Relaxed structures from a DFT study of N in place of O at the 180° domain wall on (010) in polar orthorhombic (Pca21) Hf0.5Zr0.5O2

They can include metastable forms and reference structures, such as a clean host or a free molecule. Learned potentials proposed many of the starting structures, and made any amorphous part.

The defect with the wall at one place (Hf36NO143Zr36, charge -1), relaxed in r2SCAN+rVV10:
216
Lattice="5.0629 5.2509 0 -5.0629 5.2509 0 -0.0001 0.0004 45.5355" pbc="T T T"
O -1.258 4.113 0.025
O 3.805 4.113 0.025
O -3.835 6.321 0.018
O 1.229 6.321 0.018
Hf 0.029 2.564 1.2
Zr -2.461 5.354 1.223
Zr 2.602 5.354 1.223
Hf 0.029 7.815 1.2
O 1.756 1.964 2.238
O 1.756 7.214 2.238
O -0.772 0.82 2.276
O -0.772 6.07 2.277
O -0.837 3.475 2.797
O -3.372 4.557 2.844
O 1.691 4.557 2.844
O -0.837 8.726 2.797
Zr -2.558 2.807 3.879
Zr 2.505 2.807 3.879
Hf -0.028 5.146 3.897
Hf -0.028 10.397 3.897
O -1.267 1.474 4.899
O -3.814 6.485 4.897
O 1.249 6.485 4.897
O -1.267 6.725 4.899
O 1.249 3.867 5.249
O -1.266 4.091 5.248
O 3.797 4.091 5.248
O 1.249 9.118 5.249
Hf -0.014 2.51 6.253
Zr -2.543 5.446 6.259
Zr 2.52 5.446 6.259
Hf -0.014 7.761 6.253
O 1.793 1.985 7.242
O 1.793 7.236 7.242
O -0.729 0.772 7.269
O -0.729 6.023 7.269
O -0.732 3.399 7.924
O -0.732 8.65 7.924
O -3.274 4.609 7.951
O 1.789 4.609 7.951
Zr -2.547 2.821 8.943
Zr 2.516 2.821 8.943
Hf -0.016 5.136 8.949
Hf -0.017 10.387 8.949
O -1.266 1.467 9.944
O -3.814 6.494 9.944
O 1.249 6.494 9.944
O -1.266 6.718 9.944
O 1.242 3.862 10.297
O -1.274 4.1 10.295
O 3.789 4.1 10.295
O 1.243 9.113 10.297
Hf -0.032 2.523 11.305
Zr -2.561 5.435 11.322
Zr 2.502 5.435 11.323
Hf -0.032 7.774 11.305
O 1.693 1.939 12.346
O 1.693 7.19 12.346
O -0.835 6.098 12.391
O 4.228 6.098 12.392
O -0.781 3.447 12.92
O -0.781 8.698 12.919
O -3.317 4.593 12.956
O 1.745 4.593 12.956
Zr -2.475 2.737 13.981
Zr 2.587 2.737 13.98
Hf 0.018 5.194 14.002
Hf 0.018 10.445 14.001
O -1.258 1.498 15.165
O 1.21 3.704 15.179
O -1.306 4.201 15.215
O 3.757 4.201 15.215
O -3.811 6.406 15.193
O 1.252 6.405 15.194
O -1.257 6.749 15.164
O 1.209 8.955 15.179
Hf -0.082 2.7 16.427
Hf -0.082 7.95 16.427
Zr -2.66 5.169 16.457
Zr 2.404 5.169 16.457
O -1.797 3.314 17.439
O -1.797 8.565 17.439
O 0.731 4.435 17.481
O 0.731 9.686 17.481
O 0.847 1.764 17.964
O -1.682 5.986 18.015
O 3.38 5.985 18.018
O 0.848 7.015 17.964
Hf 0.002 0.12 19.12
Hf 0.003 5.374 19.119
Zr -2.53 7.713 19.102
Zr 2.533 7.712 19.102
O 1.228 3.79 20.091
O -1.289 4.042 20.086
O 3.773 4.042 20.088
O 1.227 9.036 20.09
O -1.263 1.401 20.44
O -3.809 6.43 20.434
O 1.252 6.43 20.437
O -1.262 6.653 20.436
Hf -0.016 2.764 21.474
Zr -2.546 5.071 21.483
Zr 2.515 5.071 21.485
Hf -0.012 8.009 21.48
O -1.832 3.276 22.427
O -1.829 8.529 22.426
O 0.692 9.76 22.449
O 0.691 4.51 22.457
O 0.719 1.87 23.113
O -1.79 5.92 23.138
O 0.725 7.122 23.127
O 3.262 5.914 23.153
Hf 0.012 0.135 24.166
Hf 0.013 5.386 24.181
Zr -2.519 7.69 24.165
Zr 2.555 7.697 24.177
O 1.266 3.821 25.121
O -1.28 4.028 25.104
O 3.809 3.998 25.108
O 1.252 9.063 25.113
O -1.236 1.366 25.519
O -3.78 6.431 25.465
O 1.282 6.45 25.511
O -1.241 6.631 25.509
Zr -2.535 5.074 26.526
Zr 2.553 5.051 26.513
Hf 0.027 8.009 26.513
Hf 0.028 2.75 26.552
O -1.839 3.259 27.446
O 0.714 4.54 27.481
O -1.785 8.524 27.46
O 0.713 9.729 27.488
N 0.739 1.864 28.201
O -1.737 5.87 28.21
O 3.219 5.863 28.248
O 0.736 7.138 28.203
Zr -2.549 7.645 29.143
Hf 0.049 0.176 29.184
Hf 0.062 5.396 29.206
Zr 2.593 7.679 29.188
O 1.308 3.846 30.191
O -1.203 3.976 30.166
O 1.317 9.082 30.169
O -1.213 9.238 30.201
O -1.226 1.36 30.593
O -3.767 6.445 30.644
O 1.303 6.465 30.581
O -1.22 6.588 30.582
Hf 0.053 2.758 31.521
Zr -2.48 5.046 31.527
Zr 2.583 5.046 31.52
Hf 0.03 8.019 31.501
O -1.786 3.259 32.526
O -1.793 8.511 32.538
O 0.726 4.497 32.556
O 0.732 9.74 32.561
O 0.701 7.132 33.243
O 0.696 1.888 33.265
O -1.822 5.877 33.283
O 3.247 5.877 33.28
Hf 0.02 0.132 34.219
Hf 0.019 5.387 34.218
Zr -2.515 7.676 34.217
Zr 2.546 7.674 34.206
O 1.283 3.814 35.23
O -1.233 3.992 35.224
O 3.83 3.993 35.229
O 1.284 9.062 35.23
O -1.257 1.373 35.62
O -3.802 6.432 35.622
O 1.261 6.434 35.615
O -1.254 6.623 35.622
Hf 0.018 2.754 36.561
Zr -2.511 5.053 36.568
Zr 2.55 5.057 36.568
Hf 0.02 8.006 36.564
O -1.797 3.273 37.581
O 0.723 4.486 37.607
O -1.797 8.525 37.581
O 0.724 9.736 37.609
O 0.695 1.873 38.278
O -1.825 5.889 38.304
O 3.238 5.889 38.304
O 0.697 7.122 38.277
Hf -0.007 0.125 39.262
Hf -0.007 5.376 39.262
Zr -2.541 7.685 39.254
Zr 2.523 7.685 39.255
O 1.257 3.795 40.291
O -1.259 4.014 40.289
O 3.804 4.014 40.289
O 1.257 9.045 40.291
O -1.278 1.401 40.643
O -3.825 6.405 40.64
O 1.238 6.405 40.64
O -1.278 6.652 40.642
Hf 0.009 2.737 41.616
Zr -2.524 5.075 41.635
Zr 2.539 5.075 41.635
Hf 0.009 7.988 41.616
O -1.691 3.339 42.703
O -1.691 8.59 42.703
O -4.224 4.389 42.755
O 0.839 4.39 42.755
O 0.737 1.805 43.253
O -1.791 5.923 43.295
O 3.272 5.923 43.295
O 0.737 7.056 43.253
Zr 2.417 2.532 44.283
Hf -0.068 5.317 44.312
Hf 4.994 5.318 44.312
Zr 2.417 7.783 44.283
O -1.286 1.566 45.515
O 1.251 3.774 45.527
O -1.286 6.817 45.515
O 1.251 9.025 45.528

The defect with the wall at one place (Hf36NO143Zr36, charge -1), relaxed in r2SCAN+rVV10:
216
Lattice="5.0629 5.2509 0 -5.0629 5.2509 0 -0.0001 0.0004 45.5355" pbc="T T T"
O -3.808 6.302 0.018
O 1.255 6.302 0.018
Hf 0.027 2.556 1.233
Hf 0.026 7.807 1.233
Zr -2.456 5.336 1.265
Zr 2.606 5.336 1.265
O 1.742 1.942 2.241
O 1.74 7.191 2.241
O -0.786 0.822 2.284
O -0.786 6.073 2.284
O -0.912 3.495 2.763
O -3.445 4.519 2.817
O 1.62 4.52 2.819
O -0.912 8.745 2.764
Zr -2.595 2.795 3.907
Zr 2.469 2.794 3.909
Hf -0.064 5.134 3.926
Hf -0.066 10.382 3.926
O -1.29 1.467 4.89
O -3.835 6.464 4.885
O 1.228 6.466 4.891
O -1.287 6.718 4.89
O 1.197 3.857 5.241
O -1.317 4.074 5.237
O 3.746 4.074 5.241
O 1.198 9.105 5.241
Hf -0.048 2.491 6.276
Zr -2.579 5.435 6.29
Zr 2.483 5.439 6.292
Hf -0.046 7.74 6.285
O 1.78 1.987 7.214
O -0.749 5.988 7.246
O 4.317 5.99 7.246
O 1.774 7.232 7.234
O -0.785 3.379 7.921
O -0.792 8.626 7.931
O -3.333 4.588 7.951
O 1.737 4.595 7.958
Zr -2.608 2.825 8.992
Zr 2.434 2.813 8.975
Hf -0.095 5.107 8.981
Hf -0.095 10.355 8.974
O 1.17 1.26 9.848
O -1.341 1.402 9.918
O 1.174 6.521 9.913
O -1.33 6.67 9.899
O 1.162 3.908 10.31
O -1.345 4.043 10.297
O 3.707 4.038 10.325
O 1.155 9.146 10.326
Hf -0.046 2.461 11.331
Zr 2.43 5.45 11.304
Zr -2.627 5.495 11.329
Hf -0.101 7.734 11.301
N 1.779 1.983 12.248
O -0.703 5.964 12.272
O 4.264 5.974 12.303
O 1.759 7.251 12.254
O -0.766 3.368 13.008
O -3.292 4.588 13.048
O 1.777 4.654 13.05
O -0.711 8.608 13.025
Zr 2.455 2.798 13.931
Zr -2.606 2.818 13.976
Hf -0.067 5.105 13.995
Hf -0.057 10.367 13.99
O 1.183 1.24 15.013
O -1.326 1.43 14.98
O 1.186 6.515 14.977
O -1.325 6.664 14.972
O 1.193 3.885 15.379
O -1.318 4.046 15.383
O 3.771 4.074 15.395
O 1.21 9.124 15.389
Hf -0.063 2.489 16.322
Zr -2.594 5.44 16.329
Zr 2.467 5.439 16.317
Hf -0.075 7.744 16.314
O 1.767 1.984 17.336
O 1.759 7.232 17.328
O -0.756 6.004 17.355
O 4.299 6.01 17.366
O -0.738 3.37 18.047
O -0.735 8.617 18.05
O -3.28 4.617 18.077
O 1.784 4.617 18.072
Zr -2.582 2.818 19.008
Zr 2.483 2.823 19.015
Hf -0.05 5.116 19.021
Hf -0.052 10.366 19.022
O 1.201 1.254 20.027
O -1.315 1.437 20.03
O 1.202 6.504 20.026
O -1.314 6.686 20.027
O 1.221 3.875 20.417
O -1.295 4.066 20.415
O 3.768 4.067 20.417
O 1.222 9.123 20.418
Hf -0.054 2.494 21.366
Zr -2.584 5.441 21.37
Zr 2.479 5.444 21.372
Hf -0.053 7.744 21.366
O 1.763 1.975 22.379
O -0.758 6.012 22.406
O 4.305 6.013 22.407
O 1.762 7.226 22.38
O -0.736 3.376 23.076
O -3.277 4.609 23.102
O 1.786 4.609 23.102
O -0.735 8.627 23.076
Zr -2.562 2.814 24.058
Zr 2.501 2.814 24.057
Hf -0.033 5.123 24.065
Hf -0.033 10.374 24.065
O -1.295 1.454 25.09
O -3.843 6.485 25.088
O 1.22 6.485 25.088
O -1.295 6.704 25.089
O 1.236 3.848 25.441
O -1.28 4.093 25.439
O 3.783 4.093 25.439
O 1.236 9.099 25.442
Hf -0.05 2.511 26.42
Zr -2.58 5.423 26.439
Zr 2.483 5.423 26.438
Hf -0.05 7.762 26.42
O 1.653 1.912 27.5
O 1.653 7.163 27.5
O -0.876 6.106 27.551
O 4.187 6.106 27.551
O -0.783 3.441 28.054
O -3.318 4.578 28.095
O 1.745 4.578 28.095
O -0.783 8.692 28.054
Zr -2.466 2.718 29.089
Zr 2.597 2.718 29.089
Hf 0.021 5.181 29.116
Hf 0.021 10.433 29.116
O -1.293 1.476 30.324
O 1.235 3.684 30.315
O -1.293 6.727 30.325
O 1.235 8.935 30.315
O -1.28 4.179 30.354
O 3.783 4.179 30.354
O -3.847 6.388 30.357
O 1.216 6.388 30.356
Hf -0.078 2.686 31.54
Hf -0.078 7.937 31.54
Zr -2.652 5.146 31.564
Zr 2.411 5.146 31.564
O -1.805 3.286 32.574
O 0.722 4.43 32.613
O -1.805 8.537 32.574
O 0.722 9.681 32.613
O 0.792 1.772 33.13
O 0.792 7.023 33.13
O -1.736 5.946 33.178
O 3.326 5.946 33.178
Hf -0.021 0.104 34.237
Hf -0.021 5.355 34.237
Zr -2.554 7.695 34.218
Zr 2.509 7.695 34.218
O 1.215 3.775 35.234
O -1.301 4.018 35.233
O 3.762 4.018 35.233
O 1.215 9.026 35.234
O -1.297 1.384 35.584
O -3.845 6.411 35.583
O 1.218 6.411 35.583
O -1.297 6.635 35.584
Hf -0.037 2.741 36.592
Zr -2.57 5.055 36.6
Zr 2.493 5.055 36.599
Hf -0.037 7.992 36.592
O -1.844 3.266 37.578
O 0.677 4.48 37.605
O -1.844 8.517 37.578
O 0.677 9.731 37.605
O 0.682 1.851 38.26
O -1.839 5.894 38.286
O 3.224 5.894 38.286
O 0.682 7.102 38.26
Hf -0.035 0.115 39.289
Hf -0.035 5.366 39.289
Zr -2.568 7.682 39.283
Zr 2.495 7.682 39.283
O 1.212 3.784 40.28
O -1.303 4.009 40.28
O 3.76 4.009 40.28
O 1.212 9.035 40.281
O -1.293 1.389 40.633
O -3.84 6.404 40.631
O 1.223 6.404 40.631
O -1.293 6.64 40.633
Hf -0.021 2.729 41.645
Hf -0.021 7.98 41.645
Zr -2.555 5.068 41.663
Zr 2.508 5.068 41.663
O -1.75 3.311 42.681
O 0.778 4.408 42.726
O -1.75 8.562 42.681
O 0.778 9.659 42.726
O 0.728 1.806 43.257
O -1.799 5.91 43.294
O 3.264 5.91 43.294
O 0.728 7.057 43.257
Zr 2.422 2.516 44.322
Hf -0.07 5.31 44.343
Hf 4.993 5.31 44.343
Zr 2.422 7.767 44.322
O -1.26 1.55 45.517
O 1.198 3.754 45.498
O -1.311 4.1 45.529
O 3.752 4.1 45.529
O -1.26 6.801 45.516
O 1.198 9.005 45.498

The defect with the wall at one place (Hf36NO143Zr36, charge -1), relaxed in r2SCAN+rVV10:
216
Lattice="5.0629 5.2509 0 -5.0629 5.2509 0 -0.0001 0.0004 45.5355" pbc="T T T"
O -1.266 4.111 0.01
O 3.796 4.11 0.01
O -3.814 6.32 0.015
O 1.249 6.32 0.015
Hf 0.039 2.565 1.207
Zr -2.448 5.353 1.234
Zr 2.615 5.353 1.235
Hf 0.039 7.816 1.208
O 1.763 1.962 2.235
O 1.763 7.213 2.235
O -0.765 0.824 2.275
O -0.765 6.075 2.275
O -0.849 3.486 2.782
O -3.383 4.55 2.832
O 1.681 4.55 2.832
O -0.849 8.737 2.782
Zr -2.556 2.806 3.885
Zr 2.507 2.806 3.885
Hf -0.027 5.146 3.904
Hf -0.027 10.397 3.904
O -1.259 1.477 4.893
O -3.806 6.481 4.891
O 1.257 6.481 4.891
O -1.259 6.728 4.893
O 1.246 3.866 5.241
O -1.269 4.09 5.24
O 3.794 4.09 5.24
O 1.246 9.117 5.241
Hf -0.011 2.508 6.259
Zr -2.541 5.445 6.267
Zr 2.522 5.445 6.267
Hf -0.011 7.759 6.259
O 1.796 1.985 7.236
O 1.796 7.236 7.236
O -0.726 0.769 7.263
O -0.725 6.019 7.263
O -0.737 3.4 7.917
O -3.279 4.605 7.944
O 1.783 4.605 7.944
O -0.738 8.651 7.917
Zr -2.549 2.818 8.95
Zr 2.513 2.819 8.95
Hf -0.02 5.135 8.956
Hf -0.02 10.386 8.956
O -1.263 1.466 9.938
O -3.811 6.491 9.936
O 1.252 6.491 9.938
O -1.263 6.717 9.936
O 1.235 3.862 10.291
O -1.281 4.096 10.289
O 3.781 4.096 10.288
O 1.235 9.112 10.29
Hf -0.034 2.521 11.312
Zr -2.563 5.434 11.329
Zr 2.5 5.433 11.33
Hf -0.034 7.772 11.312
O 1.701 1.944 12.334
O 1.698 7.192 12.338
O -0.828 6.088 12.378
O 4.234 6.089 12.38
O -0.789 3.444 12.918
O -3.328 4.588 12.95
O -0.791 8.695 12.915
O 1.735 4.591 12.953
Zr -2.487 2.739 13.989
Zr 2.574 2.739 13.991
Hf 0.007 5.193 14.009
Hf 0.007 10.44 14.008
O -1.245 6.758 15.145
O -1.247 1.505 15.15
O 1.189 3.705 15.182
O -1.327 4.208 15.213
O 3.736 4.206 15.212
O -3.798 6.401 15.167
O 1.261 6.4 15.184
O 1.19 8.951 15.178
Hf -0.093 2.697 16.435
Hf -0.086 7.937 16.44
Zr -2.672 5.178 16.47
Zr 2.392 5.172 16.474
O -1.788 3.327 17.448
O -1.785 8.581 17.443
O 0.742 4.416 17.498
O 0.741 9.665 17.483
O 0.89 1.734 17.918
O 0.887 6.995 17.95
O -1.635 6.01 17.983
O 3.413 6.006 17.999
Hf 0.007 0.109 19.113
Hf 0.007 5.365 19.133
Zr -2.524 7.709 19.099
Zr 2.551 7.716 19.117
O 1.244 3.783 20.099
O 3.786 4.032 20.081
O -1.307 4.066 20.081
O 1.229 9.025 20.09
O -1.251 1.389 20.448
O -3.795 6.408 20.383
O 1.265 6.426 20.442
O -1.257 6.657 20.435
Hf 0.01 2.744 21.514
Zr -2.562 5.087 21.496
Zr 2.535 5.057 21.479
Hf 0.009 7.997 21.477
O -1.833 3.27 22.42
O -1.78 8.534 22.431
O 0.72 4.527 22.455
O 0.714 9.713 22.459
N 0.767 1.838 23.133
O -1.714 5.883 23.152
O 3.235 5.874 23.196
O 0.754 7.124 23.151
Hf 0.048 0.174 24.144
Zr -2.547 7.646 24.101
Zr 2.59 7.682 24.149
Hf 0.063 5.393 24.169
O -1.206 3.981 25.129
O 1.314 9.08 25.132
O 1.306 3.841 25.151
O 3.849 3.991 25.164
O -1.227 1.365 25.548
O 1.301 6.464 25.541
O -1.222 6.591 25.539
O -3.77 6.445 25.599
Hf 0.051 2.759 26.485
Zr -2.483 5.048 26.49
Zr 2.582 5.047 26.483
Hf 0.028 8.02 26.464
O -1.787 3.26 27.486
O 0.725 4.499 27.517
O -1.795 8.512 27.499
O 0.731 9.742 27.521
O 0.698 1.889 28.225
O -1.82 5.879 28.244
O 3.25 5.879 28.239
O 0.702 7.133 28.204
Hf 0.022 0.134 29.183
Hf 0.022 5.389 29.181
Zr -2.512 7.677 29.18
Zr 2.548 7.676 29.169
O 1.285 3.817 30.188
O -1.232 3.992 30.182
O 3.832 3.993 30.186
O 1.285 9.065 30.188
O -1.253 1.371 30.581
O -3.798 6.436 30.584
O 1.265 6.439 30.577
O -1.25 6.622 30.584
Hf 0.019 2.758 31.523
Zr -2.51 5.053 31.529
Zr 2.551 5.056 31.53
Hf 0.022 8.01 31.525
O -1.808 3.267 32.531
O -1.809 8.519 32.531
O 0.71 4.497 32.556
O 0.712 9.747 32.558
O 0.694 1.881 33.245
O 0.696 7.13 33.244
O -1.826 5.885 33.271
O 3.237 5.885 33.271
Hf 0.007 0.134 34.227
Hf 0.006 5.384 34.227
Zr -2.526 7.68 34.218
Zr 2.538 7.68 34.219
O 1.267 3.814 35.225
O -1.249 3.997 35.223
O 3.813 3.997 35.223
O 1.267 9.064 35.225
O -1.263 1.375 35.614
O -3.81 6.436 35.612
O 1.253 6.436 35.612
O -1.263 6.626 35.614
Hf 0.008 2.757 36.571
Zr -2.525 5.058 36.577
Zr 2.538 5.058 36.576
Hf 0.008 8.008 36.57
O -1.811 3.273 37.575
O 0.71 4.491 37.602
O -1.811 8.524 37.575
O 0.71 9.742 37.602
O 0.692 1.873 38.273
O -1.829 5.892 38.299
O 3.234 5.892 38.299
O 0.693 7.124 38.273
Hf -0.01 0.128 39.27
Hf -0.01 5.379 39.27
Zr -2.543 7.688 39.263
Zr 2.52 7.688 39.263
O 1.248 3.798 40.283
O -1.267 4.015 40.282
O 3.796 4.015 40.282
O 1.248 9.048 40.283
O -1.276 1.4 40.638
O -3.823 6.411 40.635
O 1.24 6.411 40.635
O -1.276 6.651 40.638
Hf 0.006 2.739 41.623
Zr -2.527 5.077 41.642
Zr 2.536 5.077 41.642
Hf 0.006 7.99 41.623
O -1.708 3.331 42.69
O -4.241 4.403 42.739
O 0.821 4.404 42.739
O -1.708 8.582 42.69
O 0.741 1.813 43.254
O -1.786 5.92 43.293
O 3.276 5.92 43.293
O 0.741 7.064 43.254
Hf -0.059 0.07 44.321
Zr 2.429 2.53 44.295
Hf -0.059 5.32 44.321
Zr 2.429 7.781 44.295
O -1.266 1.563 45.512
O 1.242 3.773 45.512
O -1.266 6.814 45.512
O 1.242 9.024 45.513

The defect with the wall at one place (Hf36NO143Zr36, charge -1), relaxed in r2SCAN+rVV10:
216
Lattice="5.0629 5.2509 0 -5.0629 5.2509 0 -0.0001 0.0004 45.5355" pbc="T T T"
O -1.278 4.107 0.011
O 3.785 4.107 0.011
O -3.829 6.318 0.016
O 1.234 6.317 0.016
Hf 0.032 2.554 1.211
Zr -2.463 5.347 1.235
Zr 2.6 5.347 1.235
Hf 0.032 7.805 1.211
O 1.757 1.949 2.24
O 1.757 7.2 2.24
O -0.768 0.805 2.277
O -0.768 6.056 2.277
O -0.845 3.467 2.793
O -3.378 4.536 2.841
O 1.685 4.536 2.841
O -0.845 8.718 2.793
Zr -2.554 2.79 3.89
Zr 2.51 2.79 3.89
Hf -0.025 5.13 3.907
Hf -0.025 10.381 3.907
O -1.255 1.457 4.897
O -3.801 6.465 4.894
O 1.262 6.465 4.894
O -1.255 6.708 4.897
O 1.252 3.851 5.249
O -1.262 4.069 5.248
O 3.801 4.069 5.248
O 1.252 9.102 5.249
Hf 0 2.485 6.262
Zr -2.531 5.428 6.27
Zr 2.532 5.428 6.27
Hf 0 7.736 6.262
O 1.82 1.97 7.234
O 1.82 7.221 7.234
O -0.7 0.739 7.261
O -0.7 5.989 7.26
O -0.713 3.372 7.93
O -0.713 8.623 7.93
O -3.255 4.587 7.957
O 1.808 4.587 7.957
Zr -2.535 2.801 8.957
Zr 2.527 2.801 8.956
Hf -0.006 5.104 8.961
Hf -0.006 10.355 8.961
O -1.247 1.425 9.924
O -3.794 6.481 9.921
O 1.27 6.481 9.921
O -1.247 6.676 9.922
O 1.255 3.859 10.308
O -1.261 4.046 10.307
O 3.802 4.046 10.307
O 1.255 9.11 10.308
Hf 0.003 2.473 11.308
Zr -2.529 5.426 11.318
Zr 2.534 5.426 11.317
Hf 0.002 7.723 11.306
O -0.693 0.73 12.298
O 1.83 1.966 12.27
O -0.691 5.98 12.297
O 1.827 7.215 12.272
O -0.699 3.362 12.973
O -3.241 4.58 12.997
O 1.822 4.582 12.998
O -0.7 8.613 12.971
Zr -2.522 2.788 14.004
Zr 2.542 2.79 14.006
Hf 0.008 5.101 14.008
Hf 0.005 10.349 14.008
O -1.232 1.427 14.977
O -3.781 6.464 14.967
O 1.285 6.462 14.977
O -1.23 6.678 14.974
O 1.261 3.839 15.34
O -1.253 4.053 15.34
O 3.808 4.055 15.339
O 1.261 9.086 15.335
Hf 0.003 2.481 16.359
Zr -2.529 5.406 16.373
Zr 2.533 5.406 16.384
Hf 0.009 7.727 16.366
O 1.777 1.924 17.339
O -0.759 6.021 17.397
O 4.305 6.03 17.401
O 1.773 7.17 17.37
O -0.729 3.39 17.985
O -3.283 4.531 17.992
O 1.782 4.543 18.011
O -0.741 8.649 17.97
Zr 2.581 2.735 19.036
Hf 0.044 10.377 19.042
Zr -2.458 2.744 19.063
Hf 0.031 5.137 19.063
O -3.683 6.36 20.061
O 1.359 6.362 20.142
O -1.149 6.779 20.128
O -1.158 1.5 20.184
O 1.227 3.698 20.301
O -1.312 4.194 20.286
O 3.77 4.171 20.291
O 1.219 8.952 20.296
Hf -0.002 2.592 21.547
Zr -2.637 5.288 21.54
Zr 2.489 5.255 21.508
Hf -0.04 7.839 21.515
O -1.23 6.269 22.738
O -1.307 8.872 22.741
N 1.231 1.485 22.762
O -1.29 3.619 22.773
O -3.842 4.124 22.767
O 1.218 4.216 22.761
O 3.71 6.26 22.835
O 1.234 6.795 22.76
Hf -5.008 5.288 23.994
Hf -0.005 5.258 24.035
Zr -2.579 7.813 23.98
Zr 2.528 7.828 24.026
O 1.247 3.709 25.225
O -1.273 4.169 25.239
O 3.816 4.197 25.247
O 1.259 8.962 25.238
O -1.414 1.53 25.436
O 1.122 6.367 25.373
O -1.399 6.743 25.38
O -3.962 6.365 25.451
Hf -0.077 2.743 26.488
Zr -2.626 5.13 26.5
Zr 2.453 5.136 26.476
Hf -0.103 8.002 26.462
O -1.822 3.338 27.538
O 0.695 4.485 27.548
O -1.838 8.576 27.521
O 0.694 9.726 27.566
O 0.705 7.108 28.128
O 0.704 1.861 28.158
O -1.817 5.958 28.18
O 3.246 5.951 28.179
Hf -0.047 0.148 29.173
Hf -0.045 5.399 29.163
Zr -2.58 7.724 29.163
Zr 2.477 7.719 29.154
O 1.211 3.826 30.196
O -1.304 4.041 30.194
O 3.757 4.038 30.193
O 1.211 9.074 30.2
O -1.331 1.413 30.564
O 1.185 6.45 30.555
O -3.874 6.451 30.565
O -1.328 6.665 30.563
Hf -0.053 2.779 31.524
Zr -2.583 5.087 31.529
Zr 2.477 5.089 31.529
Hf -0.052 8.028 31.526
O -1.866 3.297 32.538
O -1.867 8.548 32.536
O 0.654 4.516 32.562
O 0.654 9.766 32.564
O 0.644 1.899 33.239
O 0.647 7.148 33.236
O -1.875 5.913 33.264
O 3.187 5.912 33.265
Hf -0.049 0.155 34.226
Hf -0.049 5.406 34.226
Zr -2.581 7.703 34.216
Zr 2.483 7.703 34.217
O 1.215 3.832 35.228
O -1.301 4.019 35.227
O 3.762 4.019 35.226
O 1.215 9.083 35.228
O -1.316 1.398 35.614
O -3.863 6.453 35.612
O 1.2 6.453 35.612
O -1.316 6.649 35.613
Hf -0.041 2.774 36.572
Zr -2.574 5.078 36.577
Zr 2.489 5.078 36.577
Hf -0.041 8.025 36.572
O -1.854 3.292 37.579
O 0.667 4.506 37.605
O -1.855 8.543 37.578
O 0.667 9.757 37.605
O 0.653 1.889 38.275
O -1.867 5.908 38.3
O 3.196 5.908 38.301
O 0.653 7.14 38.275
Hf -0.048 0.143 39.272
Hf -0.048 5.394 39.272
Zr -2.58 7.701 39.264
Zr 2.483 7.701 39.264
O 1.215 3.81 40.287
O -1.3 4.028 40.286
O 3.763 4.028 40.286
O 1.215 9.061 40.287
O -1.31 1.414 40.641
O -3.857 6.422 40.638
O 1.206 6.422 40.638
O -1.31 6.665 40.641
Hf -0.023 2.749 41.627
Zr -2.557 5.089 41.643
Zr 2.506 5.089 41.643
Hf -0.023 8 41.627
O -1.733 3.343 42.694
O 0.797 4.412 42.743
O -1.733 8.594 42.694
O 0.797 9.663 42.743
O 0.719 1.823 43.258
O -1.807 5.929 43.295
O 3.256 5.929 43.295
O 0.719 7.074 43.258
Zr 2.413 2.532 44.299
Hf -0.081 5.325 44.322
Hf 4.982 5.325 44.322
Zr 2.413 7.783 44.299
O -1.283 1.561 45.519
O 1.232 3.772 45.525
O -1.283 6.812 45.519
O 1.232 9.023 45.525
